Relaxed structures: amorphous SiO2/HfO2 with an oxide layer of 75% Dy and 25% Ga

Each slab has the added oxide between SiO2 below and HfO2 above. Learned potentials melted, quenched and relaxed it. DFT then relaxed only its middle, for up to 12 steps.

A slab (Dy6Ga2Hf24O108Si24), relaxed in r2SCAN:
164
Lattice="10.5 0 0 0 10.5 0 0 0 29" pbc="T T F"
O 7.549 8.555 5.263
O 9.002 6.321 5.444
O 10.416 8.448 5.4
O 5.518 10.246 5.607
O 6.22 2.295 5.795
Si 8.935 7.883 5.804
O 3.552 1.296 5.904
O 8.865 1.651 5.988
O 2.268 9.375 6.016
O 0.997 1.225 6.133
O 2.024 6.709 6.057
O 0.493 4.634 6.203
Si 5.123 1.172 6.285
O 8.237 4.099 6.254
Si 1.264 8.144 6.303
Si 6.49 9.203 6.342
Si 2.34 0.419 6.539
Si 7.66 2.62 6.506
Si 9.44 5.14 6.473
Si 1.809 5.321 6.923
Si 10.136 1.412 6.958
O 3.163 4.462 7.225
O 5.609 8.139 7.197
O 8.773 8.165 7.413
O 7.305 10.165 7.39
O 9.89 0.076 7.836
O 5.156 1.197 7.923
O 0.75 8.021 7.853
O 10.246 2.674 7.986
O 9.471 5.821 7.95
O 2.434 0.303 8.148
O 7.465 2.416 8.111
Si 8.641 9.618 8.115
O 1.423 5.681 8.476
O 5.323 3.706 8.623
Si 4.047 4.688 8.617
O 4.529 6.225 8.629
Si 0.167 6.698 8.649
Si 5.025 7.752 8.673
Si 6.013 2.256 8.82
O 3.753 8.69 9.09
Si 9.527 2.921 9.441
Si 2.981 10.04 9.466
O 6.246 7.833 9.72
O 8.359 9.423 9.697
O 3.085 4.33 9.835
O 8.931 4.19 10.015
O 10.379 7.059 10.168
O 1.612 9.696 10.261
O 9.789 1.658 10.428
O 6.072 1.843 10.361
O 3.98 0.308 10.491
Si 7.279 8.653 10.676
Si 4.805 1.438 11.308
O 1.221 3.044 11.281
Si 2.679 3.745 11.265
O 3.748 2.597 11.547
O 8.202 7.573 11.561
Si 9.828 7.308 11.653
O 6.46 9.537 11.69
Si 0.094 2.012 11.823
Si 1.357 9.681 11.838
O 0.169 8.621 12.242
O 0.773 0.628 12.406
O 2.784 4.867 12.376
O 2.686 9.487 12.708
O 5.299 1.21 12.848
O 10.022 6.219 12.802
O 9.698 2.623 12.975
O 5.359 6.954 13.296
Dy 5.053 9.141 13.308
O 5.57 3.976 13.471
Dy 7.406 5.896 13.658
Hf 3.831 5.748 13.76
Si 5.838 2.451 13.902
O 7.392 2.071 14.082
O 2.369 7.005 14.137
Si 8.866 2.721 14.394
Hf 0.395 7.001 14.579
O 8.625 4.294 14.7
Dy 1.91 10.246 14.711
O 8.766 7.302 14.884
O 6.54 9.69 15.002
O 3.892 9.839 15.067
O 5.046 2.009 15.316
O 9.596 1.816 15.505
O 3.799 4.889 15.544
O 6.58 5.731 15.649
O 2.075 1.593 15.732
O 0.519 8.805 15.742
Ga 5.285 0.199 15.893
O 0.373 5.763 15.991
Dy 8.477 9.306 15.994
Hf 3.343 3.003 16.404
Dy 8.578 5.663 16.588
Ga 5.187 5.529 16.732
O 1.728 3.867 17.081
Dy 0.388 2.023 17.276
O 7.656 7.694 17.442
O 4.894 3.928 17.607
O 4.83 10.314 17.633
O 7.356 10.305 17.641
O 9.879 10.408 17.637
O 9.737 3.924 17.701
O 4.891 7.057 17.75
O 9.991 7.039 17.891
Hf 0.683 8.828 18.028
Hf 0.909 5.42 18.085
O 3.089 2.093 18.269
O 2.026 7.27 18.257
Hf 6.175 8.783 18.256
O 2.017 10.126 18.606
O 7.79 5.379 18.883
Hf 3.74 0.303 19.236
O 7.632 2.006 19.228
Hf 8.611 0.279 19.276
O 2.563 5.059 19.285
Hf 4.047 3.62 19.401
Hf 8.733 3.615 19.415
Hf 3.672 6.864 19.377
Hf 8.672 7.148 19.408
O 10.135 1.878 19.669
O 4.628 8.825 19.76
O 7.464 8.845 19.789
O 10.142 8.816 19.788
O 4.899 1.853 19.95
O 4.989 5.388 19.916
O 10.236 5.371 19.864
O 3.719 0.114 21.491
O 8.97 0.113 21.483
O 3.714 3.617 21.493
O 8.966 3.621 21.483
O 3.715 7.114 21.492
O 8.966 7.113 21.483
O 0.996 0.11 21.682
O 6.244 0.112 21.684
O 0.994 3.609 21.685
O 6.241 3.613 21.688
O 0.994 7.109 21.687
O 6.243 7.112 21.689
Hf 5.131 1.861 21.977
Hf 10.384 1.858 21.967
Hf 5.129 5.363 21.978
Hf 10.38 5.359 21.97
Hf 5.132 8.863 21.976
Hf 10.383 8.858 21.968
Hf 2.466 0.108 23.074
Hf 7.72 0.11 23.069
Hf 2.464 3.608 23.077
Hf 7.718 3.612 23.07
Hf 2.466 7.108 23.077
Hf 7.72 7.11 23.072
O 3.762 1.862 23.448
O 9.014 1.864 23.437
O 9.012 5.364 23.444
O 3.761 8.861 23.448
O 9.014 8.861 23.439
O 1.319 1.857 23.498
O 6.574 1.861 23.498
O 1.318 5.357 23.5
O 3.759 5.363 23.451
O 6.572 5.362 23.501
O 1.319 8.86 23.498
O 6.573 8.863 23.499

A slab (Dy6Ga2Hf24O108Si24), relaxed in r2SCAN:
164
Lattice="10.5 0 0 0 10.5 0 0 0 29" pbc="T T F"
O 5.884 4.93 5.23
O 6.747 2.186 5.316
O 7.482 9.965 5.383
O 4.007 6.961 5.515
O 6.456 7.503 5.528
O 4.28 2.982 5.679
O 2.08 8.963 5.723
O 2.395 1.121 5.798
Si 5.82 3.424 5.886
O 1.711 3.65 5.883
O 1.597 6.34 5.852
Si 5.43 6.338 5.958
Si 7.099 0.85 6.183
Si 2.645 7.499 6.204
O 8.898 7.745 6.241
Si 7.484 8.54 6.194
Si 2.865 2.581 6.319
O 9.919 5.189 6.302
Si 1.023 4.974 6.494
Si 1.762 10.338 6.553
O 0.201 0.15 6.883
O 5.765 0.5 7.083
Si 9.241 6.435 7.131
O 8.332 1.097 7.203
O 6.34 3.605 7.427
O 5.428 6.012 7.573
O 7.07 8.876 7.742
O 7.943 5.783 7.823
O 2.886 7.628 7.809
O 3.097 2.569 7.919
Si 9.657 0.679 8.013
O 2.472 10.2 7.997
O 1.308 4.886 8.096
Si 6.574 5.019 8.21
O 10.321 6.966 8.253
Si 6.027 9.979 8.333
Si 3.154 8.936 8.731
O 10.076 2.051 8.807
O 4.735 9.194 8.861
O 9.427 9.992 9.114
Si 0.508 5.803 9.216
Si 3.237 2.699 9.504
O 6.493 0.383 9.603
O 6.607 4.688 9.77
O 3.971 1.334 9.982
O 1.781 2.891 10.148
O 4.165 3.906 10.062
O 1.637 6.455 10.153
O 2.648 8.833 10.244
Si 0.38 2.104 10.263
O 9.909 5.205 10.287
O 0.745 0.537 10.624
Si 5.398 0.992 10.647
Si 10.025 9.97 10.626
Si 5.592 3.989 10.843
Si 1.636 7.834 10.955
O 0.158 8.516 11.058
O 6.012 2.411 11.225
O 10.016 2.668 11.459
O 5.02 10.276 11.662
O 8.954 10.32 11.777
Si 9.506 5.277 11.903
O 5.618 4.967 12.099
O 8.7 6.707 12.244
O 2.172 7.526 12.449
O 6.574 8.009 12.474
O 8.368 4.312 12.598
O 0.409 5.418 12.731
Ga 7.013 5.971 12.715
Si 5.67 9.32 12.778
Dy 8.839 1.924 13.058
Dy 8.537 8.807 13.319
Si 1.559 6.299 13.436
O 6.758 10.339 13.461
O 2.81 5.287 13.664
O 4.596 8.813 13.868
O 9.316 0.018 14.465
Dy 2.529 8.999 14.533
O 6.677 5.917 14.569
O 10.211 2.513 14.736
O 1.132 7.25 14.658
O 7.295 2.214 14.796
O 4.819 3.727 14.751
Si 3.523 4.63 14.96
O 1.762 0.369 15.152
Hf 6.482 0.492 15.409
Hf 6.735 4.025 15.384
Dy 5.442 7.495 15.572
O 7.331 8.917 15.596
O 4.668 0.878 15.661
Hf 0.018 0.78 15.835
O 2.406 3.876 15.889
O 3.902 5.883 15.964
Ga 10.384 3.729 16.095
O 8.662 4.452 16.123
O 3.611 8.627 16.325
Dy 3.075 1.835 16.852
O 0.52 2.234 17.244
O 6.337 4.001 17.337
O 6.854 0.21 17.434
O 0.553 4.786 17.46
O 6.565 7.292 17.504
Hf 8.022 8.993 17.533
O 9.701 10.19 17.502
Hf 2.569 5.422 17.586
O 1.491 7.251 17.67
O 2.013 0.092 17.812
Dy 8.046 5.533 17.958
O 9.183 7.456 18.089
Hf 2.784 8.752 18.13
O 3.627 3.96 18.375
O 4.56 1.659 18.479
O 3.837 6.799 18.551
Hf 0.435 0.499 19.123
Hf 5.426 3.528 19.09
Hf 5.81 0.335 19.175
Hf 0.229 3.543 19.222
Hf 0.258 6.908 19.224
Hf 5.537 7.374 19.247
O 4.472 9.217 19.178
O 9.575 1.972 19.396
O 9.482 5.219 19.505
O 7.049 8.998 19.522
O 6.448 5.464 19.597
O 1.644 2.045 19.699
O 6.732 2.046 19.73
O 1.622 5.405 19.652
O 1.229 8.915 19.655
O 0.38 0.231 21.313
O 5.632 0.228 21.315
O 0.377 3.719 21.323
O 5.627 3.718 21.317
O 0.379 7.217 21.312
O 5.63 7.219 21.31
O 2.905 0.221 21.504
O 8.155 0.225 21.511
O 2.901 3.717 21.517
O 8.152 3.722 21.52
O 2.901 7.215 21.501
O 8.152 7.223 21.508
Hf 1.785 1.968 21.803
Hf 7.037 1.972 21.805
Hf 1.784 5.466 21.802
Hf 7.037 5.471 21.799
Hf 1.789 8.969 21.79
Hf 7.039 8.973 21.798
Hf 4.371 0.218 22.894
Hf 9.624 0.222 22.898
Hf 4.372 3.716 22.9
Hf 9.621 3.721 22.906
Hf 4.37 7.216 22.889
Hf 9.621 7.221 22.895
O 0.413 1.968 23.277
O 3.221 1.964 23.329
O 5.661 1.97 23.274
O 8.473 1.971 23.334
O 0.411 5.473 23.274
O 3.222 5.471 23.326
O 5.66 5.47 23.266
O 8.471 5.476 23.328
O 0.412 8.973 23.257
O 3.222 8.966 23.315
O 5.66 8.969 23.262
O 8.474 8.972 23.326

A slab (Dy6Ga2Hf24O108Si24), relaxed in r2SCAN:
164
Lattice="10.5 0 0 0 10.5 0 0 0 29" pbc="T T F"
O 0.84 8.941 5.176
O 9.098 7.178 5.418
O 3.725 9.862 5.439
O 5.346 7.885 5.495
O 6.382 10.398 5.629
O 1.665 0.791 5.742
O 8.989 4.465 5.68
O 8.192 1.866 5.835
O 2.261 3.598 5.907
O 4.191 5.452 5.871
O 6.791 5.821 5.895
Si 2.143 9.735 5.88
Si 9.937 8.491 5.955
O 8.937 9.77 6.044
Si 5.168 9.394 6.062
Si 8.383 5.905 6.165
Si 7.77 0.373 6.343
Si 5.375 6.476 6.293
Si 1.586 2.216 6.505
Si 9.028 3.075 6.532
O 0.037 2.566 6.711
Si 2.922 4.879 6.699
O 1.899 6.135 6.938
O 2.336 8.826 7.241
O 10.449 7.977 7.409
Si 1.474 7.513 7.717
O 5.347 9.317 7.691
O 8.534 5.994 7.79
O 7.542 0.557 7.939
O 2.355 1.893 7.891
O 5.153 6.781 7.89
O 8.458 3.424 8.03
O 3.437 4.273 8.13
Si 5.214 8.133 8.806
Si 2.932 2.97 8.944
Si 8.52 4.809 8.9
Si 7.112 10.277 9.341
O 1.41 7.412 9.354
O 6.537 8.707 9.575
O 3.922 8.339 9.686
O 4.059 2.211 9.819
O 9.87 4.469 9.778
O 1.806 3.592 9.895
O 7.308 5.141 9.926
O 2.147 10.419 9.966
O 8.493 10.041 10.123
O 6.278 0.884 10.19
O 0.09 1.708 10.174
Si 0.329 3.352 10.5
Si 3.258 9.432 10.673
Si 0.944 0.525 10.894
Si 4.894 1.36 10.925
Si 1.097 7.917 10.854
O 0.169 9.398 10.987
O 7.769 3.098 11.426
O 4.272 10.415 11.371
Si 7.409 4.654 11.494
Si 9.054 9.585 11.542
O 2.413 8.424 11.625
O 0.314 6.821 11.685
O 0.424 3.553 12.079
O 8.582 5.526 12.18
O 8.65 8.159 12.15
O 5.124 2.176 12.267
O 1.348 0.93 12.369
O 6.106 4.962 12.412
O 9.147 0.327 12.512
Si 9.45 6.786 12.576
Hf 7.663 1.715 12.83
O 6.609 0.057 13.371
Hf 0.83 2.438 13.678
O 9.122 2.656 14.008
Si 5.846 5.225 14.003
Ga 4.61 2.491 14.099
O 5.404 6.794 14.102
O 9.774 6.774 14.149
O 6.519 2.666 14.208
O 2.801 2.15 14.377
O 2.745 7.475 14.522
O 4.681 4.313 14.678
O 7.251 5.158 14.925
O 0.913 4.206 14.954
Si 4.238 7.416 15.086
Hf 6.471 10.214 15.233
Dy 1.251 6.308 15.507
O 8.047 8.873 15.528
O 0.428 1.455 15.561
Hf 7.87 3.063 15.595
O 4.904 8.855 15.552
Hf 8.225 6.943 15.687
O 7.936 1.059 15.843
O 4.984 1.165 15.789
Dy 2.639 1.212 16.438
Ga 0.269 3.212 16.356
O 4.2 6.564 16.476
O 9.914 6.924 16.674
Dy 9.653 10.393 16.75
O 9.187 3.706 17.022
O 7.039 6.687 17.277
O 6.641 3.087 17.369
O 1.275 10.079 17.413
O 1.538 2.898 17.53
Dy 5.045 4.764 17.576
O 6.568 10.091 17.625
O 1.673 6.499 17.761
Dy 5.041 8.438 17.836
Hf 5.484 1.396 17.867
O 3.955 2.665 17.932
O 3.857 0.083 18.113
O 8.986 1.001 18.543
O 9.078 8.639 18.613
Hf 10.345 6.965 18.655
O 5.04 6.537 18.873
Dy 8.189 3.232 19.102
O 8.979 5.607 19.117
Hf 2.19 9.938 19.194
Hf 2.333 3.219 19.305
O 3.71 4.649 19.324
Hf 7.142 6.508 19.294
O 3.502 8.408 19.347
Hf 7.788 10.074 19.31
Hf 2.921 6.484 19.403
O 6.505 1.321 19.687
O 6.55 4.645 19.696
O 1.577 1.312 19.81
O 1.207 4.883 19.809
O 1.046 8.205 19.804
O 6.536 8.427 19.782
O 2.456 3.062 21.435
O 7.704 3.073 21.426
O 2.458 6.568 21.433
O 7.707 6.559 21.426
O 2.454 10.064 21.434
O 7.702 10.061 21.426
O 5.178 3.066 21.621
O 10.43 3.067 21.621
O 5.181 6.565 21.619
O 10.433 6.567 21.626
O 5.176 10.066 21.622
O 10.428 10.066 21.62
Hf 1.047 1.316 21.917
Hf 6.294 1.316 21.909
Hf 1.05 4.816 21.917
Hf 6.301 4.816 21.912
Hf 1.049 8.317 21.919
Hf 6.296 8.316 21.909
Hf 3.715 3.064 23.017
Hf 8.962 3.065 23.01
Hf 3.718 6.564 23.015
Hf 8.962 6.563 23.012
Hf 3.712 10.064 23.017
Hf 8.96 10.064 23.009
O 2.421 1.314 23.388
O 4.864 1.315 23.441
O 7.671 1.317 23.375
O 10.111 1.315 23.439
O 2.426 4.817 23.387
O 4.868 4.815 23.439
O 7.673 4.818 23.387
O 10.115 4.814 23.441
O 2.424 8.317 23.39
O 4.866 8.314 23.438
O 7.672 8.313 23.378
O 10.113 8.317 23.442

A slab (Dy6Ga2Hf24O108Si24), relaxed in r2SCAN:
164
Lattice="10.5 0 0 0 10.5 0 0 0 29" pbc="T T F"
O 9.739 0.756 5.163
O 1.187 9.284 5.293
O 9.006 8.667 5.491
O 8.738 3.546 5.59
O 8.251 6.157 5.574
Si 10.173 9.781 5.749
O 2.245 6.961 5.949
O 3.973 8.956 5.892
O 6.047 0.08 6.008
Si 9.345 2.083 6.073
O 5.645 2.652 6.099
O 3.972 4.904 6.099
O 6.487 8.022 6.161
Si 2.411 8.58 6.164
Si 8.047 7.609 6.288
Si 8.325 4.835 6.511
O 3.032 2.526 6.617
Si 5.438 9.182 6.567
O 0.265 2.458 6.739
Si 4.377 3.445 6.731
Si 6.451 1.424 6.811
O 8.058 1.578 6.934
Si 2.793 5.747 6.878
O 1.712 4.614 7.35
Si 1.647 2.975 7.372
O 6.914 4.845 7.358
O 10.213 9.863 7.37
O 9.506 5.06 7.624
O 2.159 9.079 7.7
O 8.411 7.379 7.897
O 3.34 6.514 8.19
O 5.422 9.258 8.21
O 5.941 1.275 8.344
O 4.755 3.789 8.291
O 0.404 7.352 8.293
Si 0.667 8.96 8.314
Si 9.608 6.411 8.522
Si 6.05 4.673 8.739
O 1.731 2.239 8.801
Si 5.627 10.467 9.278
O 7.145 3.82 9.626
O 5.47 5.951 9.551
Si 3.942 6.539 9.676
O 0.49 9.462 9.81
O 10.392 3.628 10.028
O 9.402 6.094 10.07
O 4.293 0.036 10.187
Si 1.142 2.602 10.272
O 3.854 8.009 10.284
O 6.78 10.257 10.43
O 2.967 5.656 10.625
Si 9.813 4.821 10.947
O 0.561 1.306 11.023
Si 7.375 3.363 11.158
Si 3.77 9.353 11.198
Si 0.769 10.176 11.222
O 2.142 3.355 11.311
O 7.897 1.833 11.595
O 2.309 9.925 11.597
O 5.926 3.586 11.797
O 8.541 4.32 11.79
Si 2.195 4.907 11.809
Si 6.945 0.433 11.911
O 0.523 5.277 11.951
O 10.316 9.778 12.408
O 5.535 1.092 12.45
O 4.386 9.028 12.636
Si 5.471 2.636 13.03
O 7.618 10.157 13.12
O 2.57 5.46 13.264
Dy 9.581 1.038 13.408
O 3.93 2.745 13.43
O 5.277 5.548 13.641
Dy 3.833 7.447 14.105
Dy 3.433 0.569 14.259
O 1.211 1.333 14.316
O 6.44 2.906 14.303
Dy 0.422 5.486 14.366
O 6.412 7.772 14.372
O 9.711 3.418 14.499
Si 6.344 6.186 14.684
O 2.462 9.146 14.7
O 10.148 7.407 14.839
O 7.747 5.436 15.019
Dy 3.979 4.097 15.146
Ga 7.937 3.595 15.217
Hf 7.247 9.483 15.244
O 5.49 10.415 15.196
O 8.865 0.222 15.253
Ga 0.784 2.644 15.487
O 1.804 4.176 15.568
O 2.137 6.717 15.552
Hf 0.959 8.487 15.783
O 5.205 6.148 15.935
O 3.952 1.99 16.009
O 7.685 2.828 16.849
O 7.747 8.046 16.845
Hf 5.113 0.766 17.113
O 0.185 2.336 17.134
O 0.156 9.835 17.124
O 10.395 5.015 17.19
O 7.02 10.385 17.221
O 3.725 9.913 17.257
Dy 9.052 0.95 17.372
O 3.681 4.564 17.39
Hf 1.876 5.722 17.351
O 0.628 7.397 17.641
O 7.082 5.314 17.685
Hf 8.844 6.299 17.681
Hf 5.144 6.051 17.943
O 3.309 7.069 18.118
O 5.368 2.336 18.498
Hf 7.24 3.543 18.782
Hf 7.227 8.966 18.763
Hf 0.146 3.437 18.857
O 5.654 7.697 18.878
Hf 0.101 8.908 18.902
Hf 3.782 8.881 18.908
Hf 3.598 3.279 18.996
O 1.923 2.348 19.074
O 8.897 2.389 19.116
O 8.882 7.62 19.125
O 1.81 4.885 19.262
O 8.943 4.904 19.312
O 8.944 10.145 19.273
O 5.439 10.151 19.315
O 5.341 4.727 19.44
O 1.931 9.636 19.395
O 0.149 3.662 21.009
O 3.674 3.663 21.012
O 7.162 3.66 21.015
O 0.164 8.913 21.007
O 3.684 8.914 21.005
O 7.174 8.911 21.01
O 0.165 0.94 21.2
O 3.67 0.942 21.198
O 7.168 0.942 21.207
O 0.166 6.188 21.207
O 3.672 6.189 21.208
O 7.168 6.191 21.213
Hf 1.917 5.082 21.492
Hf 5.42 5.076 21.501
Hf 8.914 5.076 21.498
Hf 1.918 10.331 21.485
Hf 5.42 10.327 21.488
Hf 8.916 10.326 21.491
Hf 0.161 2.413 22.592
Hf 3.666 2.412 22.593
Hf 7.164 2.413 22.6
Hf 0.17 7.665 22.593
Hf 3.675 7.667 22.593
Hf 7.172 7.667 22.599
O 1.915 1.272 23.01
O 5.412 1.267 23.016
O 8.917 1.267 23.018
O 1.909 3.712 22.959
O 5.414 3.71 22.977
O 8.908 3.71 22.976
O 1.921 6.525 23.016
O 5.419 6.521 23.024
O 8.923 6.52 23.022
O 1.925 8.965 22.956
O 5.425 8.963 22.968
O 8.921 8.963 22.97

A slab (Dy6Ga2Hf24O108Si24), relaxed in r2SCAN:
164
Lattice="10.5 0 0 0 10.5 0 0 0 29" pbc="T T F"
O 8.508 2.124 5.443
O 0.157 7.94 5.411
O 2.84 7.321 5.494
O 8 7.351 5.454
O 0.565 1.267 5.598
O 2.162 9.77 5.608
O 5.884 2.443 5.683
O 5.411 6.386 5.658
O 3.276 1.653 5.814
O 7.429 4.682 5.812
O 9.048 9.944 5.809
Si 1.643 8.293 5.991
Si 9.534 1 6.076
Si 7.337 3.072 6.117
Si 6.974 6.236 6.13
Si 9.2 8.319 6.06
Si 1.981 0.748 6.223
Si 3.934 6.487 6.353
Si 4.66 1.943 6.633
O 3.195 5.057 6.578
O 4.979 0.571 7.448
O 1.437 8.235 7.587
O 9.583 1.3 7.68
O 7.467 2.858 7.725
O 4.41 3.12 7.722
O 7.012 6.582 7.731
O 9.196 7.953 7.663
O 4.149 7.168 7.794
O 1.915 0.639 7.869
Si 3.121 4.091 7.866
O 1.792 3.168 7.998
O 7.395 0.229 8.295
Si 8.22 1.629 8.483
Si 5.835 0.018 8.701
Si 8.152 7.243 8.691
Si 1.863 1.843 8.96
Si 1.454 7.904 9.129
O 5.376 9.043 9.097
Si 4.383 7.785 9.242
O 3.333 4.846 9.281
O 0.895 6.394 9.34
O 8.841 6.111 9.611
O 2.919 8.233 9.744
O 7.872 8.44 9.794
O 0.553 1.617 9.876
O 0.564 8.975 9.947
O 5.686 0.992 10.008
O 3.032 1.763 10.103
O 8.21 1.865 10.107
Si 10.257 5.678 10.291
O 4.911 6.674 10.279
O 10.185 4.104 10.421
Si 3.925 5.409 10.694
Si 6.924 1.281 10.99
Ga 10.348 2.547 11.271
Si 8.088 8.882 11.333
O 2.661 5.981 11.535
Si 0.667 9.311 11.51
Si 2.522 1.519 11.621
O 4.718 4.376 11.588
O 7.335 10.324 11.675
O 0.065 6.246 11.795
O 1.545 0.156 11.9
O 9.583 9.27 11.896
O 6.679 2.236 12.243
O 7.443 7.688 12.194
O 1.52 2.565 12.365
O 1.532 8.269 12.412
O 3.858 1.469 12.536
Si 1.515 6.589 12.482
O 9.599 1.728 12.782
Dy 5.637 3.83 13.376
Si 7.491 7.012 13.67
O 6.835 5.545 13.827
Dy 7.742 1.131 13.9
Hf 0.703 1.142 13.997
O 1.766 6.412 14.025
Si 3.955 1.29 14.168
O 9.007 6.762 14.185
O 5.355 0.495 14.351
O 2.609 0.519 14.607
O 0.083 9.866 14.566
O 6.931 8.188 14.668
O 4.105 2.804 14.823
O 7.383 2.943 14.939
Dy 1.942 8.407 14.918
Dy 8.646 4.739 15.329
O 0.213 2.251 15.483
O 4.063 8.381 15.595
Dy 9.073 8.518 15.593
Hf 5.731 9.535 15.751
O 7.712 10.459 15.76
O 0.411 7.44 16.149
O 3.958 5.551 16.222
Ga 3.914 3.753 16.503
O 8.026 6.222 16.661
O 5.487 0.38 17.224
Dy 7.285 1.751 17.338
O 9.136 3.555 17.307
O 5.523 3.351 17.419
O 2.228 3.466 17.393
Hf 3.99 7.162 17.365
Hf 0.434 2.149 17.48
O 5.83 8.397 17.511
O 2.319 8.594 17.527
O 9.077 8.375 17.836
O 1.563 0.702 18.026
O 9.424 0.894 17.966
Hf 0.683 7.412 18.069
Hf 7.25 7.087 18.221
O 2.454 6.259 18.444
O 5.396 6.121 18.453
O 0.089 5.684 18.933
Hf 5.532 9.928 19.112
O 7.272 0.449 19.179
Hf 5.761 4.317 19.179
Hf 9.114 4.333 19.162
Hf 2.07 4.464 19.152
Hf 2.436 9.889 19.184
Hf 8.971 9.872 19.2
O 3.978 0.554 19.488
O 0.415 3.148 19.509
O 7.604 5.6 19.452
O 7.414 3.101 19.561
O 4.002 8.451 19.56
O 0.47 8.81 19.603
O 3.88 3.706 19.664
O 7.387 8.501 19.718
O 2.175 4.43 21.305
O 5.672 4.437 21.302
O 9.173 4.431 21.3
O 2.176 9.678 21.304
O 5.673 9.686 21.3
O 9.17 9.682 21.301
O 2.172 1.901 21.496
O 5.672 1.909 21.494
O 9.174 1.904 21.496
O 2.172 7.151 21.498
O 5.673 7.159 21.501
O 9.173 7.154 21.491
Hf 0.424 3.018 21.786
Hf 3.922 3.022 21.786
Hf 7.423 3.022 21.783
Hf 0.423 8.267 21.783
Hf 3.921 8.27 21.788
Hf 7.423 8.272 21.784
Hf 2.172 0.432 22.888
Hf 5.672 0.435 22.884
Hf 9.171 0.433 22.886
Hf 2.172 5.681 22.889
Hf 5.672 5.685 22.889
Hf 9.172 5.684 22.883
O 0.422 1.579 23.315
O 3.922 1.581 23.312
O 7.421 1.583 23.309
O 0.422 4.388 23.257
O 3.924 4.389 23.261
O 7.423 4.39 23.257
O 0.42 6.83 23.312
O 3.92 6.831 23.316
O 7.425 6.832 23.311
O 0.421 9.638 23.255
O 3.924 9.639 23.261
O 7.423 9.64 23.259

A slab (Dy6Ga2Hf24O108Si24), relaxed in r2SCAN:
164
Lattice="10.5 0 0 0 10.5 0 0 0 29" pbc="T T F"
O 2.934 7.616 5.041
O 2.021 5.082 5.195
O 2.283 10.496 5.409
O 10.009 3.853 5.56
O 4.697 5.555 5.599
Si 3.159 6.142 5.725
O 1.854 2.555 5.815
O 7.084 4.106 5.816
Si 2.674 8.983 5.923
Si 1.091 3.98 5.993
O 6.705 0.15 6.174
Si 2.622 1.268 6.393
O 4.266 1.364 6.381
Si 8.585 3.684 6.406
O 9.384 10.019 6.37
Si 6.032 5.204 6.489
O 4.204 9.258 6.5
O 6.965 6.523 6.743
Si 5.177 0.056 6.78
O 8.49 2.088 6.75
O 1.292 8.655 6.755
Si 8.154 0.487 6.901
O 9.471 7.399 6.973
Si 10.236 8.835 7.166
O 2.877 6.383 7.312
O 1.141 4.42 7.559
O 8.774 4.814 7.587
Si 8.352 6.4 7.605
O 2.164 1.002 7.953
O 5.543 4.683 7.963
O 5.476 10.496 8.343
Si 2.068 5.465 8.376
O 8.065 0.122 8.479
O 10.206 9.215 8.746
O 7.988 6.778 9.136
O 3.219 4.635 9.176
Si 4.746 5.28 9.303
O 1.149 6.367 9.331
Si 2.354 1.036 9.571
Si 9.084 10.027 9.601
Si 5.479 0.616 9.774
O 4.579 6.804 9.765
O 3.932 1.221 10.044
O 1.59 2.407 10.013
O 6.358 1.833 10.234
O 1.9 10.141 10.295
O 9.627 0.725 10.549
Si 8.366 7.289 10.609
O 8.475 8.905 10.588
O 5.775 9.834 10.735
O 5.311 4.7 10.75
Si 0.766 6.336 10.904
O 9.685 6.515 11.112
Si 1.56 3.209 11.44
O 1.174 4.805 11.396
Dy 5.07 2.813 11.598
O 1.429 7.691 11.55
Si 2.045 9.222 11.671
O 8.65 3.011 11.826
O 7.24 6.965 11.753
O 3.649 8.762 11.777
Si 9.524 1.637 11.879
Dy 4.631 6.549 11.96
Si 5.006 9.584 12.096
O 2.946 2.89 12.196
O 0.522 2.238 12.305
O 4.783 0.511 12.832
O 1.761 10.13 12.938
O 5.734 8.493 13.014
O 8.839 0.92 13.198
Si 7.173 7.668 13.267
O 3.281 5.655 13.389
O 6.323 2.561 13.47
Ga 8.172 2.765 13.573
O 8.341 8.668 13.637
Dy 2.266 1.568 13.984
Si 5.503 1.264 14.136
O 6.654 6.535 14.254
O 1.677 3.685 14.597
Si 2.434 5.166 14.693
O 4.292 2.01 14.812
O 6.53 0.367 14.933
Hf 8.718 10.083 15.036
O 0.038 0.934 15.216
O 8.606 3.25 15.22
O 1.175 6.105 15.158
O 10.184 8.915 15.884
O 3.508 5.068 15.963
Dy 0.212 2.998 16.102
O 7.566 8.916 16.314
O 2.251 1.443 16.35
Dy 6.583 2.971 16.422
Dy 6.363 7.039 16.378
Ga 0.687 7.326 16.402
O 2.161 8.665 16.371
O 4.945 8.838 16.619
Hf 1.059 10.325 16.612
O 7.995 1.051 16.761
O 7.22 5.011 16.866
O 5.108 1.265 17.289
Hf 6.339 10.149 17.336
O 1.887 3.508 17.848
O 10.143 6.435 17.781
Hf 3.315 5.135 17.931
O 2.105 6.833 17.934
O 10.404 0.668 18.029
Hf 3.457 8.508 17.955
Hf 3.384 1.802 18.139
O 9.698 3.473 18.108
O 4.723 6.654 18.098
Hf 8.486 5.33 18.377
O 2.483 10.332 18.404
O 6.998 2.878 18.537
O 7.368 7.059 18.49
Hf 8.546 1.657 18.572
O 4.486 3.659 18.643
O 5.38 9.266 19.07
O 7.448 0.113 19.268
O 0.35 8.697 19.412
Hf 0.8 3.545 19.606
Hf 0.931 6.84 19.622
Hf 5.844 7.28 19.741
Hf 0.704 0.062 19.828
O 2.289 5.105 19.826
O 2.031 1.836 19.89
O 4.604 1.477 20.036
O 3.154 8.097 20.007
O 7.576 4.712 20.108
O 10.129 5.232 20.1
O 9.889 1.779 20.21
Hf 5.823 3.584 20.344
Hf 5.913 0.085 20.767
O 5.019 5.675 20.787
O 6.903 2.054 21.168
O 7.441 7.085 21.195
O 5.431 8.423 21.484
O 1.904 10.232 21.482
O 1.539 3.587 21.608
O 1.758 6.847 21.622
O 9.915 10.207 21.606
Hf 3.115 1.595 21.744
Hf 8.721 1.453 21.897
O 4.164 3.414 21.897
Hf 3.058 5.208 21.922
Hf 8.754 5.275 21.862
O 9.801 7.066 21.86
Hf 3.346 8.632 21.931
O 9.41 3.371 22.101
O 4.342 0.056 22.169
Hf 8.417 8.575 22.267
O 7.414 10.368 22.265
O 6.845 4.788 22.642
Hf 5.972 6.652 22.721
O 3.976 6.799 22.982
Hf 0.722 10.305 23.195
Hf 0.546 3.42 23.302
Hf 0.661 6.958 23.321
O 1.934 1.637 23.407
O 9.93 1.455 23.589
O 1.927 5.063 23.63
O 9.951 5.246 23.642
O 2.015 8.683 23.561
O 7.247 7.779 23.672
O 9.988 8.716 23.746
